Relaxed structures from a DFT study of a regular Hf-O bond near the interface of amorphous HfO2 on amorphous InGa3Zn2O8

They can include metastable forms and reference structures, such as a clean host or a free molecule. Learned potentials proposed many of the starting structures, and made any amorphous part.

A reaction's end (Ga30H2Hf40In10O160Zn20), relaxed in r2SCAN:
262
Lattice="11 0 0 0 11 0 0 0 25.96" pbc="T T T"
O 6.281 8.395 0.015
Ga 0.859 4.853 0.193
O 0.628 1.338 0.373
Ga 1.806 9.361 0.548
O 4.506 5.747 0.739
O 4.267 10.989 0.664
O 0.525 8.058 0.823
O 3.439 8.458 0.916
Zn 4.761 1.888 0.986
O 10.263 5.836 0.952
In 9.736 2.437 1.093
O 7.686 9.967 1.331
Zn 7.276 0.857 1.719
O 1.823 5.508 1.683
O 7.171 5.862 1.711
Zn 7.071 7.971 1.793
In 9.778 9.815 1.828
O 1.033 10.368 1.934
Ga 1.399 1.292 2.127
O 6.214 2.613 2.138
Zn 5.705 4.571 2.082
Ga 4.49 9.769 2.094
O 3.152 2.025 2.18
Ga 0.499 6.775 2.272
O 9.026 7.781 2.331
O 0.584 3.031 2.385
O 9.336 0.861 2.473
O 8.887 3.719 2.548
Ga 8.888 5.604 2.525
In 3.46 6.761 2.469
Zn 2.622 3.839 2.7
O 5.221 8.072 2.864
O 5.76 0.051 2.984
O 1.7 7.852 3.163
O 4.236 4.888 3.376
O 3.334 10.161 3.479
Zn 7.55 2.86 3.622
O 10.581 5.795 3.563
Zn 4.05 1.005 3.703
Ga 1.494 9.66 3.73
Ga 0.159 4.066 3.892
O 10.306 9.633 3.981
O 1.168 0.75 4.064
O 8.163 6.041 4.283
In 10.082 0.789 4.507
In 9.064 7.935 4.488
Ga 6.742 10.631 4.461
O 1.893 4.266 4.566
Ga 5.452 7.862 4.716
O 7.103 8.866 4.682
O 8.017 0.95 4.938
O 3.464 6.882 4.87
O 10.225 2.956 5.026
O 6.592 3.542 5.091
Ga 3.467 5.032 5.167
O 3.682 1.951 5.274
Ga 7.21 5.17 5.545
O 1.621 9.323 5.595
O 5.886 6.412 5.721
O 5.868 0.206 5.976
In 1.908 1.202 6.02
Ga 2.754 8.016 6.113
Zn 5.061 2.879 6.177
O 4.574 8.662 6.342
O 9.736 7.885 6.454
O 10.812 0.308 6.557
Zn 0.014 9.301 6.687
Ga 7.454 1.066 6.768
Ga 10.448 3.375 6.798
O 4.077 4.509 6.843
Ga 4.745 10.346 7.116
O 1.065 2.633 7.295
O 10.526 5.131 7.261
O 7.933 5.165 7.266
Zn 5.647 7.192 7.426
O 3.038 10.985 7.404
O 6.316 2.29 7.562
O 9.099 2.289 7.571
Ga 9.108 6.596 7.612
O 2.032 7.428 7.697
O 8.319 10.723 7.791
Ga 9.93 0.608 8.216
Zn 0.924 5.864 8.233
O 7.401 7.617 8.23
O 5.784 10.368 8.616
In 7.691 3.572 8.66
O 0.395 9.809 8.665
Ga 4.197 4.623 8.785
O 4.542 6.62 8.902
Ga 7.449 9.384 8.868
Ga 2.208 10.305 8.91
Zn 1.787 2.601 9.002
O 3.781 2.81 9.119
Zn 5.476 1.476 9.166
O 10.196 6.88 9.195
Ga 2.841 7.359 9.438
O 2.343 5.434 9.545
O 6.013 4.584 9.572
O 3.47 9.143 9.586
O 1.982 0.748 9.982
O 7.2 1.979 10.048
Ga 10.72 8.67 10.012
O 9.921 0.978 10.053
O 8.947 9.299 10.145
In 6.321 6.6 10.204
O 8.851 4.136 10.436
O 6.431 8.796 10.497
O 1.336 7.816 10.588
O 1.076 3.112 10.704
Ga 9.559 5.847 10.662
Ga 4.871 9.848 10.696
O 4.867 0.673 10.796
Ga 8.306 0.868 11.013
Zn 0.518 0.43 11.147
In 3.356 1.984 11.208
O 8.152 6.823 11.191
Ga 1.811 4.759 11.354
Zn 7.173 3.399 11.51
O 3.53 4.05 11.54
O 10.99 5.316 11.659
Ga 7.958 8.746 11.713
In 10.244 3.091 11.934
O 5.11 6.666 11.899
O 0.11 9.596 11.858
O 7.708 10.621 12.225
O 4.524 9.351 12.417
O 8.329 2.062 12.486
Ga 4.658 5.048 12.511
Ga 1.143 8.03 12.49
O 10.987 1.279 12.814
O 2.138 6.34 12.812
O 2.81 0.95 12.927
O 6.043 3.925 12.865
Zn 5.692 8.039 13.238
O 1.423 3.739 13.264
O 10.593 7.382 13.384
O 7.602 8.183 13.416
Zn 10.398 10.393 13.467
Zn 3.446 10.227 13.632
O 9.875 4.075 13.772
Hf 0.297 5.499 13.834
Hf 7.423 0.741 14.091
Hf 1.549 1.976 14.079
O 2.091 8.622 14.072
O 4.313 5.24 14.358
Zn 8.939 7.388 14.574
O 5.712 1.961 14.746
Hf 3.175 6.913 14.7
O 8.949 10.601 14.732
Hf 5.797 3.954 14.981
O 4.886 7.974 15.018
O 7.559 4.707 15.084
O 0.562 10.83 15.075
O 8.472 2.018 15.324
O 6.144 10.585 15.288
O 1.686 5.642 15.36
O 2.984 2.378 15.532
O 3.31 10.538 15.533
O 10.112 5.898 15.568
O 0.295 2.294 15.69
Hf 9.253 3.938 15.74
H 6.482 6.111 15.651
H 5.799 6.307 15.906
Hf 9.96 0.813 16.09
Hf 1.582 9.455 16.149
Hf 4.6 0.936 16.163
O 7.934 7.826 16.216
Hf 6.165 8.899 16.475
O 2.674 7.655 16.615
O 10.966 8.115 16.694
O 5.552 4.023 17.022
O 0.003 4.142 17.113
Hf 0.686 6.215 17.055
Hf 1.816 3.008 17.155
O 10.11 10.398 17.529
O 5.983 1.26 17.624
O 8.429 4.409 17.592
O 5.452 7.314 17.717
Hf 9.139 8.51 17.768
O 3.523 1.926 17.917
O 9.518 1.894 17.851
Hf 6.823 5.707 17.907
O 7.488 9.723 17.915
O 4.904 9.849 17.874
O 2.172 10.075 17.904
O 2.211 4.85 18.024
O 1.054 1.729 18.501
Hf 3.643 8.158 18.458
Hf 5.291 2.893 18.779
O 8.213 6.913 18.758
Hf 9.994 3.72 18.879
O 10.732 5.825 18.897
O 1.636 7.566 19.013
Hf 10.078 0.484 19.245
Hf 6.418 10.996 19.233
Hf 2.686 0.517 19.321
O 6.045 4.848 19.465
O 10.124 8.47 19.572
O 3.795 6.513 19.719
O 6.921 2.159 19.8
Hf 1.77 5.664 19.912
O 4.642 0.96 20.006
O 3.266 9.475 20.112
O 8.37 10.855 20.13
O 8.78 4.584 20.22
O 0.767 10.823 20.182
O 0.699 3.927 20.273
O 4.208 3.468 20.433
O 9.84 2.146 20.451
Hf 9.46 6.537 20.464
Hf 0.944 8.809 20.54
O 6.145 9.774 20.937
O 2.355 1.652 21.112
Hf 4.709 5.352 21.204
Hf 7.612 3.29 21.313
O 0.397 6.818 21.286
O 8.065 7.719 21.354
Hf 0.547 2.341 21.52
O 2.623 5.576 21.755
Hf 8.101 9.665 21.82
Hf 4.373 9.067 21.876
O 10.27 9.503 21.948
Hf 4.21 2.031 21.989
O 6.619 4.92 22.005
O 5.293 7.202 22.035
O 2.288 8.448 22.154
O 6.224 2.155 22.508
O 9.126 5.703 22.459
O 4.219 10.984 22.524
O 4.229 3.985 22.909
O 8.699 2.824 22.954
Hf 7.229 6.694 22.953
O 0.465 3.507 23.122
Hf 1.623 6.773 23.081
O 0.422 0.957 23.219
O 7.19 8.732 23.503
O 8.665 10.785 23.506
Hf 10.663 10.175 23.758
Hf 9.641 4.401 23.889
O 3.156 1.73 24.021
O 0.312 8.216 23.968
O 4.272 8.941 24.024
Hf 7.098 2.207 24.413
O 3.1 6.371 24.406
O 0.305 5.802 24.52
O 5.787 5.974 24.475
Hf 3.912 10.879 24.559
O 6.058 0.323 24.697
Hf 1.259 2.194 24.658
O 8.475 6.572 24.727
Hf 4.133 4.49 24.796
O 1.905 10.299 24.946
O 8.017 3.936 25.074
Hf 7.487 9.971 25.16
O 5.413 3.009 25.407
Hf 10.183 7.369 25.401
Hf 4.626 7.467 25.362
O 10.666 3.502 25.527
O 2.321 3.833 25.477
O 9.594 9.425 25.519
Zn 7.19 5.495 25.813
O 8.202 1.283 25.891

A reaction's end (Ga30H2Hf40In10O160Zn20), relaxed in r2SCAN:
262
Lattice="11 0 0 0 11 0 0 0 25.96" pbc="T T T"
O 6.303 8.339 0.017
Ga 0.855 4.821 0.206
O 0.623 1.311 0.366
Ga 1.812 9.319 0.546
O 4.515 5.718 0.737
O 4.27 10.968 0.665
O 0.572 7.983 0.789
O 3.458 8.434 0.915
Zn 4.754 1.872 0.987
O 10.255 5.8 0.961
In 9.718 2.418 1.086
O 7.669 9.942 1.342
Zn 7.261 0.839 1.717
O 1.828 5.481 1.691
O 7.182 5.849 1.709
Zn 7.081 7.95 1.808
In 9.768 9.812 1.831
O 1.023 10.333 1.92
Ga 1.394 1.274 2.115
O 6.207 2.6 2.142
Zn 5.711 4.557 2.088
Ga 4.496 9.752 2.095
O 3.148 2.008 2.178
Ga 0.502 6.752 2.272
O 9.056 7.775 2.319
O 0.582 3.016 2.374
O 9.332 0.847 2.473
Ga 8.895 5.576 2.526
In 3.462 6.749 2.469
O 8.881 3.694 2.555
Zn 2.637 3.822 2.704
O 5.229 8.059 2.867
O 5.758 0.04 2.99
O 1.696 7.837 3.164
O 4.242 4.888 3.381
O 3.331 10.146 3.47
Zn 7.544 2.834 3.63
O 10.585 5.776 3.566
Zn 4.046 0.989 3.703
Ga 1.489 9.647 3.724
Ga 0.175 4.051 3.884
O 1.173 0.74 4.048
O 10.313 9.632 3.982
O 8.163 6.048 4.271
In 10.089 0.79 4.503
In 9.083 7.931 4.482
Ga 6.755 10.63 4.461
O 1.905 4.257 4.565
Ga 5.465 7.862 4.717
O 7.12 8.866 4.675
O 8.023 0.965 4.927
O 3.472 6.889 4.876
O 10.246 2.951 5.029
O 6.588 3.554 5.085
Ga 3.471 5.04 5.171
O 3.686 1.937 5.275
Ga 7.22 5.176 5.539
O 1.637 9.335 5.593
O 5.897 6.418 5.729
O 5.886 0.216 5.973
In 1.913 1.183 6.016
Ga 2.775 8.034 6.117
Zn 5.059 2.884 6.173
O 4.596 8.675 6.342
O 9.763 7.891 6.445
O 10.824 0.306 6.546
Zn 0.039 9.305 6.701
Ga 7.465 1.084 6.763
Ga 10.476 3.387 6.798
O 4.08 4.516 6.846
Ga 4.767 10.358 7.119
O 1.076 2.614 7.302
O 10.555 5.141 7.267
O 7.959 5.184 7.253
Zn 5.677 7.208 7.431
O 3.059 10.988 7.412
O 6.33 2.311 7.552
O 9.113 2.307 7.558
Ga 9.133 6.613 7.61
O 2.057 7.461 7.71
O 8.34 10.742 7.782
Ga 9.949 0.633 8.201
Zn 0.948 5.892 8.234
O 7.43 7.638 8.23
In 7.71 3.598 8.647
O 5.811 10.396 8.613
O 0.435 9.833 8.672
Ga 4.217 4.645 8.79
O 4.568 6.643 8.905
Ga 7.474 9.408 8.863
Ga 2.246 10.324 8.933
Zn 1.824 2.61 9
O 3.808 2.83 9.126
Zn 5.493 1.496 9.159
O 10.231 6.912 9.186
Ga 2.872 7.385 9.448
O 2.368 5.461 9.543
O 6.039 4.612 9.57
O 3.508 9.167 9.622
O 2.025 0.776 9.999
O 9.943 1.006 10.033
O 7.217 2.016 10.031
Ga 10.759 8.697 10.02
O 8.984 9.325 10.138
In 6.344 6.625 10.215
O 8.882 4.177 10.414
O 6.458 8.823 10.493
O 1.374 7.849 10.603
O 1.071 3.147 10.68
Ga 9.589 5.884 10.652
Ga 4.908 9.878 10.73
O 4.9 0.704 10.802
Ga 8.329 0.91 10.995
Zn 0.537 0.466 11.131
In 3.396 2.011 11.233
O 8.181 6.857 11.187
Ga 1.826 4.769 11.341
Zn 7.171 3.43 11.496
O 3.559 4.088 11.515
O 0.029 5.384 11.656
Ga 7.992 8.786 11.698
In 10.248 3.131 11.899
O 5.12 6.725 11.904
O 0.154 9.636 11.865
O 7.715 10.664 12.194
O 8.352 2.111 12.456
Ga 4.667 5.097 12.501
Ga 1.221 8.095 12.508
O 4.61 9.433 12.474
O 10.987 1.312 12.788
O 2.193 6.402 12.842
O 6.083 4.019 12.851
O 2.815 1.004 12.956
O 1.478 3.793 13.234
Zn 5.754 8.072 13.255
O 10.671 7.458 13.42
O 7.666 8.244 13.408
Zn 10.43 10.446 13.466
Zn 3.549 10.323 13.7
O 9.961 4.097 13.751
Hf 0.356 5.555 13.827
Hf 7.397 0.766 14.055
Hf 1.513 2.028 14.068
O 2.184 8.686 14.092
O 4.332 5.236 14.356
O 5.729 2 14.536
Zn 9.056 7.57 14.58
Hf 3.238 6.938 14.729
O 8.961 10.629 14.711
O 7.718 4.879 14.81
Hf 5.835 4.04 14.982
O 4.972 7.955 15.032
O 0.577 10.898 15.107
O 8.427 2.079 15.293
H 7.6 5.72 15.277
O 6.176 10.644 15.325
O 1.725 5.68 15.375
O 0.166 2.367 15.643
O 2.856 2.401 15.558
O 10.165 5.914 15.561
O 3.385 10.657 15.6
Hf 9.409 3.909 15.719
Hf 9.911 0.826 16.083
Hf 4.679 1.184 16.115
Hf 1.673 9.532 16.126
H 6.087 5.578 16.217
O 7.934 7.787 16.211
Hf 6.159 8.911 16.507
O 2.709 7.692 16.622
O 10.995 8.164 16.663
O 5.2 3.336 16.756
O 0.007 4.165 17.126
Hf 0.718 6.269 17.056
Hf 1.794 3.002 17.202
O 8.373 4.448 17.419
O 10.087 10.436 17.541
O 5.944 1.112 17.677
O 5.459 7.301 17.724
O 9.452 1.934 17.834
Hf 9.176 8.533 17.755
O 7.518 9.717 17.909
O 2.16 10.067 17.934
O 3.421 1.864 17.978
O 2.207 4.839 18.049
Hf 6.863 5.805 17.959
O 4.951 9.72 18.053
O 0.951 1.725 18.528
Hf 3.652 8.129 18.485
Hf 5.226 2.781 18.786
O 8.229 6.991 18.776
Hf 9.939 3.74 18.858
O 10.697 5.833 18.871
O 1.614 7.535 18.998
Hf 10.042 0.519 19.242
O 5.875 4.753 19.267
Hf 6.39 10.903 19.27
Hf 2.637 0.491 19.354
O 10.138 8.469 19.566
O 6.894 2.111 19.813
O 3.773 6.507 19.753
Hf 1.738 5.651 19.919
O 4.608 0.925 20.038
O 8.64 4.614 20.085
O 3.196 9.45 20.155
O 0.707 10.828 20.205
O 8.367 10.819 20.159
O 0.613 3.933 20.266
O 4.161 3.417 20.45
O 9.742 2.189 20.466
Hf 9.46 6.522 20.453
Hf 0.94 8.802 20.546
O 6.136 9.725 21.001
O 2.308 1.657 21.138
Hf 4.679 5.29 21.175
Hf 7.644 3.218 21.299
O 0.387 6.806 21.284
O 8.069 7.685 21.359
Hf 0.497 2.337 21.526
O 2.593 5.526 21.757
Hf 8.109 9.629 21.844
O 6.603 4.88 21.898
Hf 4.344 9.021 21.898
Hf 4.191 1.998 22
O 5.282 7.152 22.042
O 10.273 9.465 21.969
O 2.27 8.409 22.187
O 9.108 5.592 22.381
O 6.22 2.135 22.504
O 4.181 10.947 22.529
O 4.227 3.96 22.912
Hf 7.209 6.633 22.916
O 8.687 2.787 22.989
O 0.452 3.493 23.122
Hf 1.611 6.729 23.091
O 0.398 0.937 23.221
O 7.231 8.658 23.532
O 8.666 10.748 23.526
Hf 10.667 10.143 23.773
Hf 9.607 4.397 23.915
O 3.147 1.702 24.033
O 0.29 8.173 23.975
O 4.283 8.911 24.034
Hf 7.093 2.165 24.412
O 3.105 6.342 24.404
O 0.299 5.769 24.531
O 5.799 5.927 24.464
Hf 3.902 10.851 24.563
O 6.052 0.278 24.682
Hf 1.245 2.175 24.651
O 8.522 6.435 24.666
Hf 4.128 4.454 24.796
O 1.897 10.256 24.941
O 8.004 3.878 25.114
Hf 7.481 9.934 25.169
O 5.402 2.969 25.402
Hf 10.172 7.336 25.412
Hf 4.64 7.427 25.36
O 10.658 3.474 25.526
O 2.314 3.808 25.479
O 9.592 9.384 25.541
Zn 7.188 5.462 25.814
O 8.191 1.234 25.896

A reaction's end (Ga30H2Hf40In10O160Zn20), relaxed in r2SCAN:
262
Lattice="11 0 0 0 11 0 0 0 25.96" pbc="T T T"
O 6.252 8.397 0.015
Ga 0.862 4.83 0.185
O 0.634 1.328 0.393
Ga 1.798 9.36 0.556
O 4.505 5.73 0.745
O 4.271 10.983 0.667
O 10.27 5.828 0.943
O 0.467 8.102 0.854
O 3.427 8.448 0.915
Zn 4.774 1.879 0.99
In 9.747 2.434 1.101
O 7.703 9.956 1.304
Zn 7.291 0.846 1.699
O 1.823 5.513 1.667
O 7.171 5.85 1.704
Zn 7.07 7.965 1.775
In 9.793 9.795 1.811
O 1.06 10.374 1.952
Ga 1.413 1.294 2.138
O 6.223 2.617 2.139
Zn 5.7 4.567 2.074
Ga 4.494 9.767 2.093
O 3.165 2.028 2.185
Ga 0.503 6.776 2.265
O 9.008 7.771 2.338
O 0.596 3.039 2.382
O 9.344 0.848 2.464
Ga 8.885 5.615 2.529
In 3.462 6.759 2.468
O 8.904 3.725 2.559
Zn 2.626 3.841 2.703
O 5.225 8.074 2.857
O 5.773 0.055 2.968
O 1.709 7.852 3.155
O 4.233 4.895 3.382
O 3.355 10.16 3.497
Zn 7.55 2.868 3.621
O 10.583 5.806 3.558
Zn 4.062 1.009 3.71
Ga 1.51 9.66 3.734
Ga 0.152 4.075 3.881
O 10.304 9.637 3.974
O 1.175 0.765 4.07
O 8.168 6.05 4.29
In 10.084 0.793 4.495
In 9.052 7.952 4.488
Ga 6.747 10.654 4.455
O 1.885 4.273 4.568
Ga 5.442 7.886 4.711
O 7.094 8.89 4.694
O 8.017 0.983 4.921
O 3.462 6.896 4.875
O 10.235 2.968 5.028
O 6.603 3.558 5.1
Ga 3.456 5.048 5.167
O 3.68 1.994 5.258
Ga 7.204 5.194 5.55
O 1.611 9.321 5.593
O 5.883 6.44 5.719
O 5.856 0.26 5.95
In 1.897 1.278 6.012
Ga 2.747 8.024 6.119
Zn 5.056 2.915 6.172
O 4.562 8.699 6.332
O 10.81 0.342 6.549
O 9.726 7.916 6.454
Ga 7.445 1.128 6.747
Zn 0.006 9.332 6.678
Ga 10.43 3.414 6.796
O 4.066 4.539 6.848
Ga 4.726 10.396 7.085
O 1.043 2.673 7.317
O 7.926 5.205 7.274
O 10.521 5.162 7.283
O 3.021 0.038 7.381
Zn 5.634 7.239 7.413
O 6.305 2.334 7.567
O 9.078 2.332 7.565
Ga 9.108 6.63 7.615
O 2.022 7.435 7.702
O 8.306 10.777 7.761
Ga 9.921 0.648 8.199
O 7.39 7.665 8.216
Zn 0.921 5.882 8.267
O 5.768 10.423 8.582
In 7.677 3.623 8.673
O 0.384 9.839 8.654
Ga 4.192 4.673 8.787
Ga 7.428 9.443 8.826
O 4.531 6.67 8.892
Ga 2.188 10.359 8.886
Zn 1.758 2.673 9.023
O 3.761 2.867 9.132
Zn 5.465 1.524 9.16
O 10.199 6.92 9.201
Ga 2.83 7.402 9.439
O 5.998 4.64 9.581
O 2.351 5.473 9.592
O 3.447 9.189 9.554
O 1.947 0.789 9.974
O 9.923 1.037 10.033
Ga 10.704 8.711 10.006
O 7.169 2.063 10.076
O 8.931 9.387 10.101
In 6.327 6.662 10.17
O 8.837 4.192 10.446
O 6.404 8.855 10.46
O 1.324 7.848 10.595
Ga 9.558 5.89 10.67
Ga 4.84 9.893 10.668
O 4.837 0.711 10.768
O 1.131 3.161 10.765
Ga 8.311 0.953 10.99
O 8.166 6.93 11.135
Zn 0.493 0.458 11.15
In 3.329 2.022 11.191
Ga 1.847 4.825 11.428
Zn 7.214 3.465 11.554
O 3.564 4.061 11.634
O 10.95 5.32 11.709
Ga 7.933 8.868 11.653
O 0.069 9.61 11.843
O 5.152 6.675 11.895
In 10.284 3.134 12.012
O 7.644 10.73 12.181
O 4.467 9.356 12.371
O 8.39 2.116 12.484
Ga 4.754 5.057 12.528
Ga 1.133 8.046 12.492
O 0.042 1.299 12.848
O 2.107 6.338 12.806
O 2.864 0.981 12.934
O 6.185 4.022 12.995
H 8.006 6.12 13.053
Zn 5.692 8.097 13.188
O 1.367 3.772 13.318
O 10.592 7.411 13.421
O 7.586 8.358 13.358
Zn 10.389 10.41 13.464
H 8.076 5.59 13.577
Zn 3.441 10.231 13.632
O 9.814 4.087 13.877
Hf 0.247 5.519 13.891
Hf 7.419 0.786 14.083
Hf 1.631 2.008 14.092
O 2.112 8.616 14.055
O 4.289 5.24 14.363
Zn 8.92 7.519 14.498
O 5.748 1.984 14.738
Hf 3.184 6.925 14.7
O 8.919 10.654 14.714
O 4.928 7.933 14.964
Hf 5.67 3.966 15.077
O 0.486 10.69 15.071
O 8.497 2.098 15.339
O 6.132 10.584 15.271
O 1.665 5.673 15.363
O 3.111 2.489 15.501
O 3.275 10.583 15.525
O 7.293 4.974 15.619
O 10.065 5.918 15.627
O 0.501 2.095 15.78
Hf 9.127 4.049 15.833
Hf 9.965 0.806 16.096
Hf 4.619 0.94 16.131
O 7.966 7.866 16.136
Hf 1.569 9.423 16.164
Hf 6.173 8.831 16.423
O 2.726 7.656 16.603
O 0.002 8.071 16.727
O 10.966 4.064 17.049
O 5.377 3.926 17.07
Hf 0.675 6.163 17.082
Hf 1.858 2.954 17.169
O 10.092 10.349 17.503
O 5.97 1.181 17.621
O 5.492 7.155 17.557
Hf 9.136 8.453 17.744
O 8.447 4.24 17.751
Hf 6.843 5.578 17.819
O 3.505 1.817 17.89
O 9.551 1.809 17.873
O 7.483 9.646 17.913
O 4.929 9.698 17.896
O 2.137 10.07 17.907
O 2.183 4.799 18.015
Hf 3.694 8.051 18.436
O 1.064 1.765 18.597
O 8.237 6.809 18.685
Hf 5.279 2.801 18.821
Hf 10.074 3.617 18.912
O 10.756 5.73 18.912
O 1.668 7.487 18.996
Hf 10.078 0.393 19.25
Hf 6.418 10.908 19.216
Hf 2.681 0.463 19.329
O 6.102 4.718 19.453
O 10.137 8.402 19.549
O 3.85 6.415 19.669
O 6.927 2.063 19.804
Hf 1.791 5.596 19.926
O 4.638 0.908 19.995
O 3.272 9.393 20.094
O 8.366 10.779 20.113
O 0.774 10.758 20.191
O 0.743 3.876 20.337
O 8.883 4.5 20.298
O 4.177 3.417 20.438
O 9.867 2.053 20.456
Hf 9.462 6.48 20.456
Hf 0.968 8.743 20.513
O 6.136 9.718 20.919
O 2.373 1.561 21.146
Hf 4.744 5.3 21.189
Hf 7.603 3.244 21.279
O 0.408 6.762 21.275
O 8.05 7.664 21.323
Hf 0.569 2.251 21.523
O 2.665 5.576 21.752
Hf 8.095 9.61 21.804
Hf 4.374 9.025 21.871
O 10.259 9.438 21.935
Hf 4.213 1.988 22.008
O 6.641 4.889 22
O 5.284 7.159 22.019
O 2.281 8.42 22.148
O 6.225 2.125 22.508
O 9.136 5.723 22.516
O 4.246 10.943 22.53
O 8.708 2.776 22.918
O 4.241 3.953 22.908
Hf 7.227 6.67 22.962
O 0.496 3.442 23.12
Hf 1.629 6.746 23.079
O 0.423 0.912 23.233
O 7.138 8.716 23.466
O 8.658 10.742 23.482
Hf 10.654 10.131 23.737
Hf 9.684 4.325 23.835
O 3.176 1.697 24.021
O 0.342 8.192 23.98
O 4.252 8.902 24.023
Hf 7.106 2.201 24.405
O 3.09 6.337 24.417
O 0.299 5.771 24.507
O 5.779 5.952 24.475
Hf 3.928 10.843 24.564
O 6.075 0.307 24.706
Hf 1.277 2.147 24.67
Hf 4.138 4.465 24.79
O 8.418 6.691 24.769
O 8.028 3.961 25.004
O 1.917 10.3 24.959
Hf 7.487 9.93 25.135
O 5.428 2.998 25.409
Hf 10.182 7.342 25.392
Hf 4.614 7.44 25.368
O 10.671 3.478 25.518
O 2.326 3.801 25.478
O 9.596 9.415 25.492
Zn 7.214 5.492 25.804
O 8.217 1.314 25.889
